Relaxed surfaces of Al5LiSb5I (Pmn21)

Miller indices refer to the conventional cell with roughly a = 4.4 Å, b = 52.7 Å, c = 6.2 Å. A slab's termination, or an adsorbate's site, needn't be the most stable one. Unless it was free, the lattice is the bulk crystal's, which may come from another functional.

A (181) slab (80 Al, 16 I, 16 Li and 80 Sb atoms), relaxed in r2SCAN+rVV10 with the first 68 atoms held:
192
Lattice="7.5564 0 0 -2.5539 59.9877 0 0 0 26.3984" pbc="T T F"
Al 3.721 43.702 10.924
Al 2.63 50.879 10.89
Al 1.364 58.311 10.852
I 2.289 35.444 11.383
Sb 5.168 20.192 11.527
Sb 3.924 27.61 11.5
Al 2.47 29.823 11.527
Sb 0.139 5.331 11.601
Sb 6.432 12.762 11.564
Sb 1.283 42.967 11.603
Sb -1.151 57.888 11.638
Li 1.082 37.878 11.728
Sb 0.115 50.458 11.675
Al 6.432 7.668 11.848
Al 5.169 15.099 11.812
Al 3.907 22.529 11.777
Al 0.14 0.237 11.885
Al -1.15 52.794 11.921
Al 0.138 45.331 11.959
I -1.489 37.355 12.414
Sb 0.032 29.659 12.514
Sb 3.918 7.245 12.633
Sb 2.654 14.675 12.596
Sb 1.392 22.104 12.56
Li -1.304 32.009 12.71
Sb 3.892 52.371 12.707
Sb 2.628 59.801 12.67
Al 1.391 17.012 12.844
Al 0.127 24.44 12.806
Sb 5.175 44.94 12.759
Al 3.918 2.151 12.917
Al 2.654 9.582 12.88
Li 4.989 39.823 12.88
Al 3.892 47.279 12.991
Al 2.628 54.708 12.954
I 3.624 31.592 13.407
Sb 6.432 16.589 13.629
Sb 5.166 24.022 13.592
I 2.36 39.469 13.611
Sb 1.403 1.727 13.702
Sb 0.139 9.158 13.665
Li 2.346 34.04 13.702
Sb 0.113 54.284 13.739
Sb 1.375 46.852 13.773
Al 0.14 4.064 13.949
Al 6.433 11.495 13.913
Al 5.169 18.925 13.876
Al 3.929 26.373 13.868
Al 0.116 49.189 14.023
Al -1.15 56.621 13.986
Al 1.206 42.012 14.058
I -0.225 33.753 14.517
Sb 1.41 25.919 14.633
Sb 5.181 3.64 14.734
Sb 3.918 11.071 14.698
Sb 2.654 18.501 14.661
Al -0.044 28.132 14.66
Sb -1.232 41.277 14.736
Sb 5.157 48.767 14.809
Sb 3.891 56.198 14.771
Al 2.654 13.408 14.945
Al 1.393 20.839 14.91
Li -1.433 36.188 14.861
Al 3.918 5.977 14.981
Al 2.628 58.534 15.018
Al 5.18 43.64 15.093
Al 3.892 51.104 15.055
I 3.553 35.664 15.548
I 1.316 34.979 6.929
Sb 2.949 27.405 7.178
Sb 5.54 12.624 7.317
Sb 4.321 20.101 7.314
I -0.083 43.089 7.263
Sb -0.989 50.156 7.287
Sb 6.793 5.191 7.352
Sb -2.019 57.757 7.41
Li 0.052 37.088 7.661
Sb -0.045 21.558 8.131
Sb -1.213 28.872 8.065
I 4.965 37.122 8.068
Sb 2.498 6.719 8.2
Sb 1.232 14.135 8.164
Al 2.661 21.819 8.248
Al 1.47 29.222 8.186
Al 5.194 6.943 8.315
Al 3.929 14.368 8.274
Sb 3.682 44.509 8.343
Sb 1.214 59.241 8.307
Sb 2.519 51.816 8.353
Al 5.178 52.021 8.361
Al 3.908 59.483 8.376
Al -1.327 44.987 8.488
Li 3.79 39.32 8.849
Al 4.998 30.861 9.037
Al 1.493 8.902 9.245
Al 0.227 16.323 9.199
Al 6.516 23.76 9.152
I 1.145 39.125 9.239
Al 2.76 1.457 9.302
Li 1.262 33.892 9.279
Al 2.743 46.736 9.336
Sb 3.876 23.871 9.437
Sb 2.465 31.382 9.374
Al 1.496 53.997 9.355
Sb 0.115 1.569 9.545
Sb 6.406 9 9.509
Sb 5.141 16.425 9.467
Al 2.664 26.286 9.527
Al 6.458 3.983 9.644
Al 5.196 11.414 9.608
Al 3.936 18.839 9.58
Li 0.049 41.59 9.578
Sb -1.152 54.084 9.561
Sb 0.129 46.783 9.68
Al -1.128 49.194 9.665
Al -2.355 56.507 9.681
I -1.407 33.155 10.114
Sb 0.183 25.711 10.443
Li 4.828 35.736 10.369
Sb 2.709 10.88 10.529
Sb 1.442 18.299 10.48
I 4.98 41.187 10.5
Sb 3.972 3.452 10.568
Sb 2.711 55.993 10.609
Al 2.628 5.799 10.728
Al 1.367 13.223 10.698
Al 0.106 20.645 10.668
Al -1.123 28.072 10.658
Sb 3.997 48.586 10.68
Sb 0.075 12.942 15.839
Sb 6.375 20.398 15.787
Sb 5.11 27.819 15.781
Li 3.92 30.324 15.799
Sb 1.341 5.507 15.876
Li 2.62 38.215 15.948
Sb 1.323 50.628 15.939
Sb 0.054 58.06 15.914
Al 6.451 15.428 16.024
Al 5.195 22.934 15.998
Sb 2.619 43.155 15.995
Al 1.42 0.552 16.094
Al 0.152 7.988 16.058
Al 0.121 53.103 16.132
Al 1.39 45.64 16.168
I 1.162 29.981 16.48
Sb 2.568 22.532 16.618
Sb 3.875 15.019 16.719
I -0.04 37.617 16.678
Sb 6.416 0.103 16.788
Sb 5.145 7.542 16.75
Sb 5.126 52.64 16.846
Sb -1.14 45.136 16.915
Al 3.798 9.832 17.144
Al 2.533 17.356 17.08
Li -0.078 32.599 17.099
Al -0.148 42.712 17.083
Al 5.067 2.387 17.18
Al 6.233 5.235 17.216
Al 4.967 12.711 17.179
Al 1.278 24.952 17.183
Al -1.351 39.982 17.199
Al 5.07 47.45 17.222
Al 3.782 54.933 17.211
Al -1.362 50.306 17.259
Al 4.941 57.78 17.253
Al 3.957 20.639 17.605
Al 6.161 18.49 17.669
Al 4.768 25.896 17.662
Li 2.851 28.266 17.742
Li 3.517 33.91 17.661
Al 1.114 3.604 17.79
Al -0.161 11.042 17.753
I 4.996 31.766 17.837
Al 2.337 41.153 17.825
Al 1.106 48.702 17.834
Al -0.173 56.153 17.826
Sb 1.457 9.064 18.148
Sb 0.218 16.521 18.1
Sb 6.493 23.961 18.068
Sb 2.728 1.624 18.185
Sb 3.904 39.179 18.184
Sb 2.723 46.723 18.235
Sb 1.442 54.174 18.216
Li 1.97 36.987 18.625
I 1.246 34.335 18.926
Sb 5.156 11.059 19.146
Sb 3.942 18.557 19.092
Sb 2.644 25.995 19.13
Sb 6.433 3.596 19.189
Sb 0.055 41.144 19.151
Sb -1.128 48.663 19.233
Sb 5.145 56.143 19.224

A (051) slab (80 Al, 16 I, 16 Li and 80 Sb atoms), relaxed in r2SCAN+rVV10 with the first 72 atoms held:
192
Lattice="8.7177 0 0 0 61.1525 0 0 0 24.9374" pbc="T T F"
Sb 2.179 47.033 10.589
Sb 6.538 47.033 10.589
Al 0 1.033 10.664
Al 4.359 1.033 10.664
Al 0 37.272 10.686
Al 4.359 37.272 10.686
Sb 0 3.69 10.902
Sb 4.359 3.69 10.902
Al 2.179 18.842 10.978
Al 6.538 18.842 10.978
Sb 2.179 21.507 11.239
Sb 6.538 21.507 11.239
Sb 0 39.863 11.233
Sb 4.359 39.863 11.233
Al 2.179 54.998 11.291
Al 6.538 54.998 11.291
Li 2.179 29.435 11.516
Li 6.538 29.435 11.516
Sb 2.179 57.655 11.529
Sb 6.538 57.655 11.529
Al 0 11.656 11.604
Al 4.359 11.656 11.604
I 2.179 32.172 11.628
I 6.538 32.172 11.628
Sb 0 14.313 11.842
Sb 4.359 14.313 11.842
Al 0 47.809 11.918
Al 4.359 47.809 11.918
Al 2.179 4.468 12.231
Al 6.538 4.468 12.231
Sb 0 50.466 12.157
Sb 4.359 50.466 12.157
Sb 2.179 7.125 12.469
Sb 6.538 7.125 12.469
Al 0 22.318 12.555
Al 4.359 22.318 12.555
Sb 0 24.967 12.63
Sb 4.359 24.967 12.63
Al 2.179 40.611 12.585
Al 6.538 40.611 12.585
Sb 2.179 43.275 12.783
Sb 6.538 43.275 12.783
Li 0 33.099 12.948
Li 4.359 33.099 12.948
Al 0 58.432 12.858
Al 4.359 58.432 12.858
I 0 35.869 13.141
I 4.359 35.869 13.141
Sb 0 61.089 13.096
Sb 4.359 61.089 13.096
Al 2.179 15.09 13.171
Al 6.538 15.09 13.171
Sb 2.179 17.748 13.411
Sb 6.538 17.748 13.411
Al 2.179 51.244 13.486
Al 6.538 51.244 13.486
Sb 2.179 53.901 13.723
Sb 6.538 53.901 13.723
Al 0 7.902 13.798
Al 4.359 7.902 13.798
Sb 0 10.559 14.036
Sb 4.359 10.559 14.036
Al 2.179 25.416 14.042
Al 6.538 25.416 14.042
I 2.179 28.244 14.024
I 6.538 28.244 14.024
Al 0 44.058 14.112
Al 4.359 44.058 14.112
Al 2.179 0.714 14.425
Al 6.538 0.714 14.425
Sb 0 46.715 14.352
Sb 4.359 46.715 14.352
Sb 4.384 21.958 7.183
Sb 8.686 21.96 7.196
Sb 2.181 40.606 7.198
Sb 6.537 40.608 7.219
Sb 6.515 3.284 7.411
I 4.357 32.904 7.441
I 0.001 32.897 7.45
Sb 0.049 58.321 7.498
Sb 4.318 58.3 7.487
Li 2.177 34.444 7.702
Li 6.54 34.441 7.689
Sb 2.133 14.827 7.805
Sb 6.557 14.866 7.825
Al 0.875 19.68 7.979
Al 3.465 19.687 7.973
Sb 2.175 51.107 8.225
Sb 6.539 51.074 8.259
Sb 4.364 7.528 8.384
Sb 8.692 7.523 8.412
Al 6.534 59.465 8.351
Al 0.009 41.545 8.493
Al 4.35 41.546 8.498
Al 3.048 12.543 8.588
Al 5.641 12.575 8.58
Al 2.18 22.449 8.641
Al 4.932 5.004 8.731
Al 8.124 4.989 8.734
Al 6.531 22.361 8.682
I 6.524 25.119 8.679
I 2.191 25.18 8.699
Sb 0.001 44.13 8.825
Sb 4.358 44.134 8.823
Al 2.192 59.337 8.805
Sb 2.188 0.734 9.189
Sb 6.538 0.867 9.153
Al 0.002 15.264 9.319
Al 4.331 15.319 9.276
Sb 2.179 36.592 9.414
Sb 6.538 36.572 9.418
Al 2.178 39.28 9.371
Al 6.539 39.255 9.373
Al 0.004 51.813 9.633
Al 4.351 51.807 9.626
Sb 4.382 17.975 9.737
Sb 8.692 17.951 9.733
Li 0.002 31.559 9.715
Li 4.36 31.596 9.721
Al 4.417 57.137 9.779
Al 8.665 57.152 9.788
Al 2.185 8.004 9.905
Al 6.516 8.089 9.902
Sb 0.008 54.479 9.864
Sb 4.351 54.463 9.881
Li 4.378 25.995 10.038
I 4.36 28.846 10.03
I 8.717 28.818 10.046
Li 8.699 25.906 10.061
Sb 2.154 10.742 10.308
Sb 6.563 10.792 10.295
Al 6.538 44.227 10.293
Al 2.18 44.28 10.282
Al 2.186 49.598 10.309
Al 6.534 49.611 10.379
Al 4.357 5.047 14.583
Sb 2.223 3.402 14.731
Sb 6.468 3.384 14.701
Li 6.539 36.619 14.727
Li 2.18 36.921 14.74
Al 8.675 18.275 14.842
Al 4.409 18.427 14.847
Sb 8.716 20.968 14.95
Sb 6.539 39.334 14.91
Sb 4.361 21.223 15.068
Li 4.36 29.416 15.135
Sb 2.18 39.698 15.102
Li 0.002 29.375 15.186
Al 2.18 47.738 15.177
Al 8.67 54.405 15.157
Al 4.415 54.571 15.158
Sb 8.716 57.099 15.212
Al 8.69 4.569 15.325
Al 6.546 10.967 15.441
I 4.331 31.989 15.422
I 8.692 31.962 15.415
Sb 4.362 57.362 15.353
Al 2.166 11.202 15.527
Sb 6.531 13.668 15.614
Sb 2.176 13.997 15.649
Al 4.521 40.911 15.608
Al 8.556 40.91 15.609
Al 2.05 22.383 15.733
Al 6.668 22.384 15.749
Sb 6.529 49.657 15.7
Sb 2.176 50.277 16.031
Al 2.047 58.558 15.983
Al 6.674 58.567 15.991
Al 6.537 46.831 16.233
Sb 0.01 6.977 16.37
Al 4.478 15.11 16.381
Al 8.587 15.084 16.408
Sb 4.473 6.974 16.471
Al 4.641 51.291 16.503
Al 8.424 51.268 16.528
Al 6.57 8.639 16.593
Sb 1.47 24.789 16.602
Sb 7.252 24.793 16.603
Sb 5.082 43.253 16.639
Sb 7.996 43.253 16.64
Li 0.035 34.239 16.848
Al 2.255 8.332 16.947
Li 4.343 34.256 16.866
Sb 1.478 60.923 16.911
Sb 7.256 60.931 16.917
I 6.552 35.622 17.242
I 2.182 35.716 17.179
Sb 5.068 17.484 17.314
Sb 8.001 17.459 17.337
Sb 5.073 53.617 17.618
Sb 7.989 53.591 17.647
Sb 1.877 10.551 18.044

A (051) slab (80 Al, 16 I, 16 Li and 80 Sb atoms), relaxed in r2SCAN+rVV10 with the first 72 atoms held:
192
Lattice="8.7177 0 0 0 61.1525 0 0 0 24.9374" pbc="T T F"
Sb 2.179 47.033 10.589
Sb 6.538 47.033 10.589
Al 0 1.033 10.664
Al 4.359 1.033 10.664
Al 0 37.272 10.686
Al 4.359 37.272 10.686
Sb 0 3.69 10.902
Sb 4.359 3.69 10.902
Al 2.179 18.842 10.978
Al 6.538 18.842 10.978
Sb 2.179 21.507 11.239
Sb 6.538 21.507 11.239
Sb 0 39.863 11.233
Sb 4.359 39.863 11.233
Al 2.179 54.998 11.291
Al 6.538 54.998 11.291
Li 2.179 29.435 11.516
Li 6.538 29.435 11.516
Sb 2.179 57.655 11.529
Sb 6.538 57.655 11.529
Al 0 11.656 11.604
Al 4.359 11.656 11.604
I 2.179 32.172 11.628
I 6.538 32.172 11.628
Sb 0 14.313 11.842
Sb 4.359 14.313 11.842
Al 0 47.809 11.918
Al 4.359 47.809 11.918
Al 2.179 4.468 12.231
Al 6.538 4.468 12.231
Sb 0 50.466 12.157
Sb 4.359 50.466 12.157
Sb 2.179 7.125 12.469
Sb 6.538 7.125 12.469
Al 0 22.318 12.555
Al 4.359 22.318 12.555
Sb 0 24.967 12.63
Sb 4.359 24.967 12.63
Al 2.179 40.611 12.585
Al 6.538 40.611 12.585
Sb 2.179 43.275 12.783
Sb 6.538 43.275 12.783
Li 0 33.099 12.948
Li 4.359 33.099 12.948
Al 0 58.432 12.858
Al 4.359 58.432 12.858
I 0 35.869 13.141
I 4.359 35.869 13.141
Sb 0 61.089 13.096
Sb 4.359 61.089 13.096
Al 2.179 15.09 13.171
Al 6.538 15.09 13.171
Sb 2.179 17.748 13.411
Sb 6.538 17.748 13.411
Al 2.179 51.244 13.486
Al 6.538 51.244 13.486
Sb 2.179 53.901 13.723
Sb 6.538 53.901 13.723
Al 0 7.902 13.798
Al 4.359 7.902 13.798
Sb 0 10.559 14.036
Sb 4.359 10.559 14.036
Al 2.179 25.416 14.042
Al 6.538 25.416 14.042
I 2.179 28.244 14.024
I 6.538 28.244 14.024
Al 0 44.058 14.112
Al 4.359 44.058 14.112
Al 2.179 0.714 14.425
Al 6.538 0.714 14.425
Sb 0 46.715 14.352
Sb 4.359 46.715 14.352
Sb 2.189 40.522 6.99
Sb 6.529 40.528 7.003
Sb 4.386 21.953 7.171
Sb 8.686 21.956 7.187
Sb 6.521 3.252 7.426
I 0.002 32.922 7.469
I 4.357 32.927 7.459
Sb 4.306 58.332 7.465
Sb 0.064 58.356 7.465
Li 2.178 34.466 7.696
Li 6.54 34.461 7.679
Sb 2.135 14.826 7.796
Sb 6.559 14.854 7.814
Al 0.878 19.678 7.977
Al 3.465 19.682 7.964
Al 0.008 41.678 8.057
Al 4.351 41.704 8.073
Sb 2.212 51.108 8.088
Sb 6.497 51.109 8.103
Sb 4.366 7.519 8.381
Sb 8.691 7.518 8.413
Al 3.048 12.542 8.581
Al 5.639 12.564 8.566
Al 2.182 22.44 8.636
Al 6.539 59.322 8.554
Al 4.944 4.992 8.722
Al 8.115 4.982 8.728
Al 6.53 22.354 8.677
I 6.524 25.116 8.672
I 2.191 25.177 8.692
Sb 4.358 44.149 8.826
Sb 8.716 44.13 8.787
Al 1.303 48.808 8.874
Al 7.425 48.825 8.886
Al 2.192 59.182 8.991
Sb 2.189 0.623 9.203
Sb 6.539 0.799 9.173
Al 0.002 15.262 9.315
Al 4.335 15.315 9.27
Al 6.534 39.319 9.258
Al 2.183 39.351 9.269
Sb 6.539 36.639 9.365
Sb 2.179 36.662 9.361
Al 4.501 56.803 9.495
Al 8.619 56.853 9.517
Al 4.349 51.406 9.623
Al 0.005 51.49 9.578
Sb 8.691 17.949 9.731
Sb 4.383 17.972 9.733
Li 0 31.549 9.718
Li 4.358 31.584 9.724
Al 2.186 8.003 9.903
Al 6.515 8.088 9.9
Sb 4.35 54.226 9.94
Sb 0.008 54.26 9.929
Li 4.377 25.981 10.036
I 4.36 28.846 10.028
I 8.716 28.82 10.043
Li 8.699 25.891 10.058
Sb 2.155 10.741 10.303
Sb 6.563 10.79 10.293
Al 6.555 44.319 10.287
Al 2.161 44.356 10.272
Sb 2.216 3.41 14.731
Sb 6.475 3.394 14.702
Li 6.538 36.609 14.734
Al 4.355 5.015 14.774
Al 8.675 18.281 14.843
Al 4.41 18.435 14.847
Li 2.179 36.911 14.75
Sb 6.541 39.323 14.901
Sb 8.715 20.974 14.954
Sb 4.361 21.229 15.07
Li 4.358 29.408 15.137
Sb 2.182 39.683 15.094
Al 8.67 54.445 15.142
Al 4.415 54.601 15.145
Li 0 29.366 15.19
Al 2.179 47.799 15.155
Sb 0 57.137 15.235
Al 8.69 4.605 15.344
Al 6.544 10.994 15.439
I 0.009 31.959 15.413
I 4.366 31.986 15.419
Sb 4.364 57.394 15.368
Al 2.171 11.213 15.534
Sb 6.532 13.688 15.62
Al 4.525 40.905 15.613
Al 8.557 40.906 15.613
Sb 2.177 14.006 15.654
Al 2.05 22.391 15.733
Al 6.668 22.394 15.745
Sb 6.524 49.707 15.775
Al 2.051 58.593 15.997
Al 6.675 58.6 16.01
Sb 2.174 50.313 16.063
Al 6.54 46.891 16.195
Sb 8.712 7.009 16.395
Al 4.477 15.125 16.39
Al 8.591 15.099 16.417
Sb 4.462 7.037 16.501
Al 6.57 8.691 16.646
Sb 1.469 24.798 16.604
Sb 7.253 24.803 16.605
Sb 5.084 43.243 16.645
Sb 7.996 43.244 16.647
Al 4.635 51.316 16.581
Al 8.425 51.293 16.6
Li 0.023 34.216 16.873
Li 4.335 34.234 16.888
Sb 1.481 60.963 16.924
Sb 7.259 60.97 16.929
Al 2.228 8.376 16.988
I 6.543 35.614 17.244
I 2.173 35.699 17.182
Sb 5.069 17.499 17.32
Sb 7.999 17.473 17.345
Sb 7.992 53.648 17.647
Sb 5.074 53.676 17.622
Sb 1.947 10.61 18.072

A (031) slab (80 Al, 16 I, 16 Li and 80 Sb atoms), relaxed in r2SCAN+rVV10 with the first 72 atoms held:
192
Lattice="8.7177 0 0 0 55.9468 0 0 0 25.9291" pbc="T T F"
Sb 2.179 40.131 10.989
Sb 6.538 40.131 10.989
Al 0 44.742 11.003
Al 4.359 44.742 11.003
Sb 2.179 2.638 11.057
Sb 6.538 2.638 11.057
Al 0 7.251 11.071
Al 4.359 7.251 11.071
I 0 28.686 11.368
I 4.359 28.686 11.368
Al 2.179 33.446 11.725
Al 6.538 33.446 11.725
Sb 0 47.306 11.742
Sb 4.359 47.306 11.742
Sb 0 9.814 11.811
Sb 4.359 9.814 11.811
Al 2.179 14.425 11.825
Al 6.538 14.425 11.825
Al 2.179 51.919 11.756
Al 6.538 51.919 11.756
Li 0 21.621 12.355
Li 4.359 21.621 12.355
Sb 2.179 36.023 12.427
Sb 6.538 36.023 12.427
Al 0 40.64 12.442
Al 4.359 40.64 12.442
Al 0 3.148 12.51
Al 4.359 3.148 12.51
Sb 2.179 54.482 12.496
Sb 6.538 54.482 12.496
Sb 2.179 16.991 12.589
Sb 6.538 16.991 12.589
I 0 24.316 12.809
I 4.359 24.316 12.809
Li 2.179 29.208 12.965
Li 6.538 29.208 12.965
Sb 0 5.711 13.25
Sb 4.359 5.711 13.25
Sb 0 43.203 13.182
Sb 4.359 43.203 13.182
Al 2.179 47.816 13.195
Al 6.538 47.816 13.195
Al 2.179 10.324 13.263
Al 6.538 10.324 13.263
Sb 2.179 31.788 13.792
Sb 6.538 31.788 13.792
Al 0 36.539 13.88
Al 4.359 36.539 13.88
Sb 2.179 50.379 13.935
Sb 6.538 50.379 13.935
Al 0 54.992 13.949
Al 4.359 54.992 13.949
Sb 2.179 12.887 14.005
Sb 6.538 12.887 14.005
Al 0 17.536 14.035
Al 4.359 17.536 14.035
Li 2.179 24.721 14.371
Li 6.538 24.721 14.371
Sb 0 20.123 14.613
Sb 4.359 20.123 14.613
Sb 0 39.102 14.622
Sb 4.359 39.102 14.622
Al 2.179 43.713 14.635
Al 6.538 43.713 14.635
Sb 0 1.608 14.689
Sb 4.359 1.608 14.689
Al 2.179 6.221 14.702
Al 6.538 6.221 14.702
I 2.179 27.387 15.003
I 6.538 27.387 15.003
Al 0 32.573 15.049
Al 4.359 32.573 15.049
Sb 6.539 30.402 7.245
Sb 8.714 40.352 7.343
Sb 4.363 40.384 7.382
Sb 0.001 2.925 7.47
Sb 4.36 2.84 7.567
Sb 2.18 30.029 7.689
Sb 6.572 11.069 7.932
Sb 2.208 48.627 7.898
Sb 6.51 48.628 7.91
Sb 2.15 11.078 7.951
Al 3.056 8.686 8.312
Al 5.657 8.681 8.303
Al 1.301 46.232 8.312
Al 7.421 46.233 8.314
Sb 4.361 0.024 8.433
Sb 0 0.071 8.431
Al 4.364 31.206 8.389
Al 8.713 31.204 8.39
Sb 0.034 18.169 8.648
Sb 4.336 18.181 8.655
Li 2.122 22.633 8.747
Al 5.263 35.286 8.689
Al 7.811 35.28 8.685
Sb 0.075 37.711 8.658
Sb 4.288 37.721 8.661
Al 2.155 41.38 8.677
Al 6.563 41.384 8.672
Al 2.166 3.916 8.753
Al 6.553 3.916 8.752
I 2.175 25.225 8.892
Al 5.248 15.765 8.994
Al 7.846 15.752 9.009
I 6.535 25.686 9.099
Li 6.539 28.668 9.425
Al 0.004 48.815 9.432
Al 4.371 11.246 9.477
Al 8.71 11.173 9.505
Sb 2.203 44.041 9.525
Sb 6.516 44.04 9.529
Al 4.355 48.746 9.45
Sb 2.154 6.555 9.605
Sb 6.564 6.555 9.606
Al 2.154 0.197 10.144
Al 6.565 0.194 10.147
Al 2.182 18.122 10.182
Al 6.547 18.181 10.164
Sb 0.016 33.265 10.153
Sb 4.342 33.266 10.152
Al 6.542 37.611 10.246
Sb 0.004 51.485 10.239
Sb 4.355 51.565 10.217
Al 2.18 37.643 10.3
Sb 0.025 13.753 10.429
Sb 4.333 13.786 10.431
Li 0.169 26.179 10.425
Li 4.183 26.174 10.43
Al 0.002 54.147 10.556
Al 4.358 54.222 10.627
I 6.548 21.185 10.743
I 2.175 20.984 10.834
Li 6.535 23.879 11.035
Sb 6.545 46.219 15.239
Sb 6.544 8.725 15.308
Sb 2.184 8.832 15.446
Sb 2.185 46.328 15.377
Al 4.41 50.432 15.49
Al 8.659 50.563 15.528
Al 4.409 12.93 15.562
Al 8.66 13.052 15.6
Sb 4.361 53.159 15.969
Sb 4.362 15.644 16.065
Al 2.232 20.11 16.12
Al 6.485 20.134 16.124
Sb 4.357 34.971 16.067
Al 2.233 39.714 16.124
Al 6.485 39.696 16.122
Al 6.487 2.133 16.211
Al 2.232 2.151 16.214
Sb 0.001 15.866 16.234
Sb -0.001 35.101 16.173
Sb 8.713 53.379 16.163
Li 4.476 28.338 16.398
Li 8.6 28.359 16.394
I 2.177 23.219 16.71
I 6.541 23.234 16.744
Al 4.453 46.588 16.82
Al 8.635 46.616 16.812
Al 4.451 9.06 16.892
Al 8.636 9.091 16.885
Sb 2.176 4.842 17.038
Sb 6.543 4.81 17.031
Al 2.27 36.227 17.031
Al 6.445 36.226 17.031
Sb 6.544 42.339 16.977
Sb 2.174 42.371 16.984
Al 2.311 54.489 16.984
Al 6.402 54.492 16.993
Al 2.308 16.875 17.122
Al 6.412 16.88 17.124
I 0.022 30.975 17.24
I 4.322 30.95 17.235
Al 4.38 43.946 17.322
Al 8.696 43.968 17.315
Al 4.381 6.412 17.384
Al 8.697 6.437 17.378
Li 0.03 24.636 17.71
Li 4.33 24.612 17.72
Sb 5.062 11.564 17.834
Sb 8.012 11.593 17.833
Sb 5.064 49.082 17.774
Sb 8.013 49.109 17.769
Sb 2.889 0.663 18.409
Sb 5.82 0.664 18.416
Sb 2.888 38.338 18.418
Sb 5.827 38.333 18.421
Sb 2.895 19.052 18.496
Sb 5.823 19.058 18.494
Li 2.193 28.665 18.477
I 4.356 27.039 18.79
I 0.012 27.062 18.787
